Relaxed structures from a DFT study of interstitial F in amorphous In-Ga-Zn oxide (In:Ga:Zn = 1:1:4)

They can include metastable forms and reference structures, such as a clean host or a free molecule. Learned potentials proposed many of the starting structures, and made any amorphous part.

A periodic cell (FGa12In12O84Zn48, charge -1), relaxed in r2SCAN:
157
Lattice="12.4251 0 0 0 12.4251 0 0 0 12.4251" pbc="T T T"
Zn 4.023 4.424 0.122
Zn 5.988 9.178 0.213
O 4.059 0.686 0.385
Zn 5.736 1.765 0.357
Zn 10.732 3.379 0.534
O 2.166 3.567 0.628
O 9.918 10.208 0.576
O 2.322 10.869 0.622
Ga 1.208 12.403 0.834
Zn 7.509 4.187 0.882
Ga 10.646 8.559 0.853
O 5.608 3.668 0.993
O 11.293 5.191 1.003
O 3.147 6.06 0.958
In 1.02 5.477 1.122
O 4.338 8.607 1.128
O 12.422 8.657 1.25
O 11.813 12.165 1.161
O 8.966 0.265 1.475
Zn 7.696 7.067 1.534
O 7.283 9.096 1.6
Zn 8.436 10.687 1.639
O 9.656 7.292 1.715
Ga 10.62 0.677 2.247
O 10.703 2.466 2.162
Zn 3.383 10.04 2.183
O 1.648 0.948 2.26
O 6.117 1.351 2.314
Ga 2.099 2.729 2.289
Zn 4.299 0.661 2.398
In 4.146 7.018 2.576
O 8.164 4.6 2.665
Zn 10.891 6.066 2.72
Zn 5.543 3.197 2.892
O 6.26 6.827 2.895
O 0.494 6.486 2.975
Zn 7.66 0.605 3.104
O 3.704 2.476 3.107
O 1.043 3.84 3.264
O 2.751 8.594 3.285
Zn 9.418 3.382 3.36
In 0.628 8.593 3.351
Zn 6.656 8.767 3.412
O 7.936 11.133 3.396
O 3.8 11.526 3.383
O 0.742 10.702 3.608
Zn 1.902 12.167 3.922
O 10.738 0.272 4.002
O 11.004 8.961 3.968
Zn 7.196 5.461 4.11
O 8.215 1.967 4.368
Zn 1.603 5.412 4.401
O 3.439 6.247 4.366
O 9.914 6.185 4.36
O 5.818 4.059 4.567
Zn 0.199 2.765 4.713
In 11.399 10.894 4.706
O 10.769 3.326 4.812
O 5.364 9.06 4.821
Ga 9.83 7.913 4.937
O 8.095 8.678 4.933
O 1.581 1.3 5.04
Zn 3.283 2.359 5.038
Zn 4.882 11.117 4.994
Ga 8.116 10.605 5.105
Zn 9.896 1.542 5.236
In 3.344 8.398 5.354
Zn 6.64 2.408 5.459
Zn 10.843 5.088 5.649
O 4.907 1.499 5.663
O 6.649 11.575 5.672
O 2.669 4.097 5.809
O 1.247 8.602 5.773
In 4.574 5.141 5.936
O 0.285 5.747 5.985
O 6.982 6.008 6.017
O 3.306 10.522 6.142
O 9.668 10.759 6.083
O 0.028 11.596 6.431
In 6.441 7.978 6.476
O 4.419 7.161 6.704
O 10.47 7.884 6.685
Zn 0.016 7.543 6.763
Zn 1.429 10.285 6.777
O 0.243 2.869 6.865
In 1.032 0.964 7.098
O 10.25 1.296 7.056
O 7.264 2.945 7.268
O 9.806 4.9 7.326
Zn 4.566 2.015 7.426
In 1.37 4.582 7.428
Zn 7.829 4.849 7.356
Zn 6.96 11.485 7.505
Zn 10.804 11.946 7.472
Zn 9.288 9.215 7.644
O 7.271 9.497 7.682
O 2.963 0.634 7.798
Zn 10.959 3.254 7.788
O 4.605 4.065 7.802
Zn 3.913 11.272 7.838
Zn 8.617 1.852 8.003
Zn 4.023 7.23 8.625
F 6.261 7.154 8.593
O 4.161 9.239 8.619
O 8.058 0.136 8.736
O 2.448 5.943 8.7
In 10.483 6.394 8.661
O 12.146 4.764 8.787
O 12.254 7.661 8.817
O 1.177 10.368 8.775
O 10.373 10.577 8.802
O 5.555 11.475 8.821
O 12.414 0.558 8.99
Zn 6.03 3.505 9.127
O 9.077 7.832 9.057
O 5.132 1.802 9.289
O 9.854 2.635 9.335
O 7.454 4.775 9.436
Zn 11.91 9.472 9.377
Zn 3.506 4.459 9.507
In 6.026 9.518 9.632
Zn 3.269 1.298 9.653
O 2.304 2.948 9.824
Zn 2.738 9.644 9.758
Ga 9.128 11.549 9.808
Zn 6.309 0.411 9.936
Zn 1.28 6.916 9.965
Ga 0.989 11.869 10.077
Zn 11.258 1.602 10.161
O 2.906 11.752 10.275
Zn 8.884 3.91 10.42
O 4.488 7.142 10.527
O 8.081 10.292 10.534
Ga 12.002 4.667 10.614
O 10.268 5.348 10.576
In 6.33 6.131 10.672
Ga 8.721 8.55 10.697
O 4.931 4.447 10.821
O 10.058 0.171 11.072
O 6.924 8.16 11.106
O 2.014 8.432 11.058
O 12.298 10.601 11.108
O 11.922 2.998 11.403
O 0.848 5.699 11.424
Zn 1.469 2.595 11.502
O 10.244 7.986 11.548
O 5.101 10.395 11.464
O 1.033 0.678 11.581
O 6.93 0.972 11.573
Ga 3.796 11.561 11.914
Zn 3.493 7.565 12.06
O 8.879 3.184 12.248
Ga 10.976 11.402 12.157
Zn 8.642 1.25 12.269
Zn 9.795 6.133 12.306
Zn 1.041 9.449 12.336
O 7.74 5.905 12.361

A periodic cell (FGa12In12O84Zn48, charge -1), relaxed in HSE06:
157
Lattice="12.4251 0 0 0 12.4251 0 0 0 12.4251" pbc="T T T"
Zn 4.036 4.425 0.133
Zn 5.978 9.165 0.206
O 4.056 0.671 0.386
Zn 5.736 1.743 0.367
Zn 10.732 3.388 0.542
O 9.929 10.225 0.592
O 2.314 10.87 0.626
O 2.147 3.579 0.653
Ga 10.639 8.573 0.847
Ga 1.207 12.404 0.837
Zn 7.51 4.197 0.884
O 5.613 3.655 0.994
O 11.31 5.197 0.99
O 3.154 6.062 0.962
In 1.03 5.488 1.097
O 4.332 8.604 1.136
O 12.411 8.674 1.245
O 11.81 12.186 1.154
O 8.961 0.27 1.479
Zn 7.701 7.075 1.525
O 7.281 9.095 1.585
Zn 8.425 10.693 1.632
O 9.663 7.3 1.706
Ga 10.611 0.68 2.245
O 10.687 2.464 2.164
Zn 3.374 10.038 2.189
O 1.649 0.951 2.258
O 6.104 1.343 2.323
Ga 2.082 2.734 2.305
Zn 4.284 0.662 2.4
In 4.137 7.024 2.576
O 8.153 4.595 2.675
Zn 10.92 6.091 2.701
Zn 5.529 3.187 2.895
O 0.522 6.497 2.938
O 6.246 6.834 2.876
Zn 7.651 0.603 3.108
O 3.69 2.475 3.107
O 1.043 3.83 3.301
In 0.631 8.601 3.331
O 2.746 8.591 3.293
Zn 9.402 3.37 3.372
Zn 6.667 8.759 3.406
O 7.904 11.124 3.389
O 3.8 11.522 3.386
O 0.747 10.698 3.615
Zn 1.904 12.173 3.923
O 10.723 0.251 3.992
O 11.027 8.966 3.975
Zn 7.162 5.468 4.098
O 9.951 6.203 4.344
O 8.206 1.959 4.377
Zn 1.608 5.418 4.393
O 3.442 6.25 4.359
O 5.795 4.071 4.569
Zn 0.2 2.773 4.745
In 11.41 10.896 4.7
O 10.762 3.322 4.829
O 5.362 9.037 4.816
Ga 9.841 7.922 4.928
O 8.105 8.679 4.92
Zn 3.276 2.363 5.038
Zn 4.886 11.083 4.989
O 1.58 1.293 5.059
Ga 8.117 10.6 5.091
Zn 9.898 1.534 5.228
In 3.343 8.39 5.354
Zn 6.638 2.433 5.476
Zn 10.833 5.096 5.644
O 4.906 1.528 5.677
O 6.649 11.544 5.684
O 2.672 4.106 5.827
O 1.264 8.596 5.782
In 4.56 5.141 5.938
O 0.287 5.745 5.979
O 6.994 6.019 6.011
O 9.671 10.756 6.059
O 3.32 10.507 6.155
O 0.034 11.596 6.426
In 6.433 7.969 6.467
O 4.419 7.157 6.691
Zn 0.012 7.543 6.75
O 10.472 7.89 6.672
Zn 1.436 10.282 6.774
O 0.259 2.868 6.887
In 1.031 0.96 7.108
O 10.249 1.291 7.051
O 7.279 2.958 7.279
O 9.819 4.917 7.334
Zn 4.558 2.031 7.437
In 1.363 4.599 7.419
Zn 7.836 4.865 7.366
Zn 10.79 11.932 7.44
Zn 6.969 11.45 7.515
Zn 9.284 9.198 7.639
O 7.264 9.463 7.683
O 2.954 0.637 7.807
Zn 10.964 3.261 7.784
O 4.606 4.076 7.803
Zn 3.913 11.278 7.846
Zn 8.626 1.848 8.006
F 6.255 7.115 8.578
Zn 4.035 7.223 8.623
O 4.162 9.23 8.636
O 8.064 0.128 8.732
O 2.448 5.938 8.693
In 10.497 6.392 8.669
O 12.158 4.773 8.79
O 12.249 7.664 8.811
O 1.182 10.373 8.777
O 10.366 10.579 8.79
O 5.561 11.463 8.824
O 0.006 0.565 8.997
Zn 6.025 3.519 9.123
O 9.095 7.821 9.055
O 5.139 1.804 9.291
O 9.865 2.64 9.331
Zn 11.913 9.484 9.362
Zn 3.503 4.454 9.512
O 7.457 4.776 9.452
In 6.011 9.521 9.64
Zn 3.277 1.299 9.658
Zn 2.735 9.645 9.767
Ga 9.13 11.543 9.805
Zn 6.322 0.42 9.922
O 2.32 2.943 9.859
Zn 1.276 6.911 9.954
Ga 0.991 11.872 10.081
Zn 11.259 1.599 10.162
O 2.901 11.746 10.283
Zn 8.901 3.917 10.42
O 4.497 7.137 10.532
O 8.084 10.287 10.522
Ga 12.006 4.662 10.613
O 10.283 5.355 10.575
In 6.33 6.129 10.668
Ga 8.711 8.547 10.678
O 4.932 4.46 10.824
O 10.057 0.161 11.067
O 6.919 8.162 11.082
O 2.01 8.425 11.059
O 12.295 10.61 11.107
O 11.921 3 11.404
O 0.852 5.694 11.415
Zn 1.464 2.596 11.522
O 5.085 10.387 11.467
O 1.043 0.675 11.588
O 6.927 0.953 11.578
O 10.222 8.001 11.552
Ga 3.787 11.554 11.918
Zn 3.495 7.564 12.057
O 8.882 3.185 12.248
Ga 10.979 11.409 12.16
Zn 8.636 1.251 12.267
Zn 9.799 6.145 12.301
Zn 1.035 9.453 12.325
O 7.737 5.913 12.355

A periodic cell (Ga12In12O84Zn48), relaxed in r2SCAN:
156
Lattice="12.4251 0 0 0 12.4251 0 0 0 12.4251" pbc="T T T"
Zn 3.902 4.467 0.236
Zn 5.92 9.233 0.248
Zn 5.722 1.68 0.323
O 4.039 0.639 0.371
Zn 10.679 3.341 0.519
O 9.861 10.166 0.51
O 2.295 10.822 0.596
O 2.087 3.562 0.671
O 5.538 3.625 0.817
Zn 7.474 4.166 0.834
Ga 10.625 8.532 0.801
Ga 1.175 12.35 0.848
O 11.197 5.163 1.011
O 4.282 8.49 1.041
O 2.991 6.03 1.103
In 0.907 5.452 1.172
O 12.402 8.61 1.201
O 11.783 12.108 1.167
Zn 7.627 7.112 1.441
O 8.955 0.24 1.464
O 7.208 9.128 1.64
O 9.592 7.307 1.681
Zn 8.437 10.655 1.657
O 10.691 2.439 2.149
Zn 3.354 9.994 2.131
Ga 10.602 0.649 2.246
O 1.649 0.905 2.26
O 6.097 1.356 2.29
Ga 2.046 2.7 2.313
Zn 4.263 0.649 2.386
O 8.108 4.529 2.624
In 4.117 7.009 2.593
Zn 10.764 6.064 2.721
Zn 5.521 3.206 2.804
O 6.242 6.801 2.857
O 0.364 6.469 3.005
Zn 7.635 0.578 3.083
O 3.687 2.478 3.08
Zn 9.386 3.34 3.336
O 0.998 3.811 3.296
In 0.574 8.569 3.322
O 2.71 8.582 3.259
O 3.785 11.485 3.34
O 8.062 11.151 3.427
Zn 6.635 8.706 3.454
O 0.702 10.668 3.59
Zn 1.882 12.116 3.929
O 10.787 0.29 4.007
O 10.969 8.925 3.989
Zn 7.196 5.46 4.071
O 3.365 6.192 4.324
O 8.191 1.939 4.353
Zn 1.543 5.412 4.38
O 9.798 6.162 4.378
O 5.802 4.057 4.498
Zn 0.147 2.724 4.719
In 11.36 10.875 4.693
O 10.725 3.318 4.809
O 5.33 9.06 4.828
O 1.557 1.266 5.038
Zn 3.24 2.339 5.004
Ga 9.777 7.899 4.958
O 8.047 8.653 4.955
Zn 4.86 11.081 4.96
Ga 8.077 10.574 5.125
Zn 9.867 1.518 5.224
In 3.3 8.437 5.315
Zn 6.596 2.382 5.396
Zn 10.837 5.083 5.617
O 6.615 11.597 5.626
O 4.867 1.555 5.708
O 2.671 4.068 5.839
O 1.222 8.596 5.785
In 4.548 5.121 5.862
O 0.261 5.754 5.982
O 6.938 5.984 6.016
O 3.254 10.571 6.119
O 9.646 10.726 6.085
O 12.42 11.564 6.434
O 4.375 7.139 6.563
In 6.385 7.928 6.582
O 10.42 7.855 6.715
Zn 12.396 7.551 6.756
Zn 1.394 10.265 6.799
O 0.248 2.88 6.867
O 10.283 1.259 7.033
In 0.968 0.941 7.087
O 7.339 2.949 7.175
Zn 7.917 4.85 7.231
O 9.846 4.901 7.335
Zn 4.376 2.045 7.446
In 1.373 4.618 7.41
Zn 10.744 11.881 7.442
Zn 6.89 11.507 7.465
O 7.258 9.523 7.626
Zn 9.234 9.178 7.668
Zn 10.986 3.258 7.795
Zn 3.84 11.293 7.832
O 2.9 0.693 7.86
O 4.561 4.127 7.852
Zn 8.654 1.806 7.957
Zn 3.956 7.251 8.449
O 4.02 9.23 8.596
O 8.021 0.128 8.705
O 2.457 6.025 8.712
In 10.445 6.412 8.683
Zn 6.158 3.409 8.76
O 12.197 4.766 8.805
O 5.877 7.326 8.839
O 12.205 7.668 8.831
O 1.137 10.368 8.795
O 10.319 10.539 8.81
O 5.498 11.451 8.791
O 12.411 0.573 9.004
O 8.916 7.748 9.074
O 5.158 1.848 9.282
O 9.85 2.619 9.301
O 7.407 4.689 9.429
Zn 11.872 9.482 9.388
In 5.984 9.457 9.548
Zn 3.578 4.588 9.57
Zn 3.298 1.314 9.733
Zn 2.684 9.67 9.798
Ga 9.068 11.528 9.798
Zn 6.274 0.389 9.9
Zn 1.207 6.901 9.967
O 2.554 3.037 10.089
Ga 0.964 11.874 10.089
Zn 11.222 1.576 10.163
O 2.879 11.775 10.267
Zn 8.873 3.861 10.403
In 6.475 6.208 10.538
O 7.995 10.26 10.471
Ga 11.985 4.655 10.623
O 10.242 5.311 10.55
Ga 8.653 8.546 10.714
O 10.037 0.124 11.051
O 4.433 5.69 11.084
O 2.161 8.308 11.061
O 12.312 10.555 11.125
O 6.856 8.165 11.234
O 11.898 2.981 11.395
O 5.002 10.305 11.397
O 0.784 5.72 11.459
O 10.206 7.957 11.496
O 0.996 0.658 11.604
O 6.908 0.833 11.57
Zn 1.431 2.566 11.555
Ga 3.767 11.524 11.897
Zn 3.495 7.28 12.048
Ga 10.963 11.361 12.146
O 8.834 3.128 12.217
Zn 8.612 1.194 12.254
O 7.739 5.872 12.313
Zn 9.769 6.106 12.285
Zn 1.09 9.347 12.302
